Relaxed point defects in CdInAsS (R3m)

Each is one defect in a periodic cell, named by the atoms that it adds and removes. Nearby atoms may have rearranged, and its site needn't be the most stable one. Unless it was free, the lattice is the bulk crystal's, which may come from another functional.

One Cd vacancy (As16Cd15In16S16), relaxed in r2SCAN+rVV10:
63
Lattice="8.4642 -4.8868 -6.8759 0 9.7736 -6.8759 8.4642 4.8868 6.8759" pbc="T T T"
As 8.464 2.462 -9.502
As 6.364 6.099 -9.502
As 10.564 6.099 -9.502
Cd 8.464 2.439 -6.887
Cd 6.345 6.111 -6.887
Cd 10.584 6.111 -6.887
Cd 6.42 -1.259 -6.845
Cd 10.508 -1.259 -6.845
Cd 2.12 6.189 -6.845
Cd 14.808 6.189 -6.845
Cd 4.164 9.729 -6.845
Cd 12.764 9.729 -6.845
S 8.464 -2.502 -6.062
S 2.065 8.581 -6.062
S 14.863 8.581 -6.062
S 6.346 1.224 -6.02
S 10.583 1.224 -6.02
S 4.233 4.883 -6.02
S 8.464 4.887 -6.015
S 12.695 4.883 -6.02
S 6.351 8.553 -6.02
S 10.577 8.553 -6.02
In 8.464 -2.441 -3.607
In 2.118 8.551 -3.607
In 14.81 8.551 -3.607
In 6.339 1.211 -3.499
In 10.589 1.211 -3.499
In 4.218 4.885 -3.499
In 8.464 4.887 -3.493
In 12.71 4.885 -3.499
In 6.343 8.565 -3.499
In 10.585 8.565 -3.499
As 4.209 0.011 -2.605
As 8.464 -0.014 -2.599
As 12.72 0.011 -2.605
As 2.114 3.639 -2.605
As 14.814 3.639 -2.605
As 6.344 3.663 -2.603
As 10.584 3.663 -2.603
As 4.22 7.337 -2.599
As 8.464 7.335 -2.603
As 12.708 7.337 -2.599
As 6.369 11.01 -2.605
As 10.559 11.01 -2.605
Cd 8.464 0.019 0.024
Cd 6.339 3.66 0.021
Cd 10.59 3.66 0.021
Cd 4.248 7.321 0.024
Cd 8.464 7.341 0.021
Cd 12.68 7.321 0.024
S 4.225 2.439 0.854
S 12.704 2.439 0.854
S 8.464 2.461 0.891
S 6.363 6.1 0.891
S 10.565 6.1 0.891
S 8.464 9.782 0.854
In 4.234 2.444 3.38
In 12.694 2.444 3.38
In 8.464 2.598 3.434
In 6.482 6.031 3.434
In 10.447 6.031 3.434
In 8.464 9.771 3.38
As 8.464 4.887 4.683
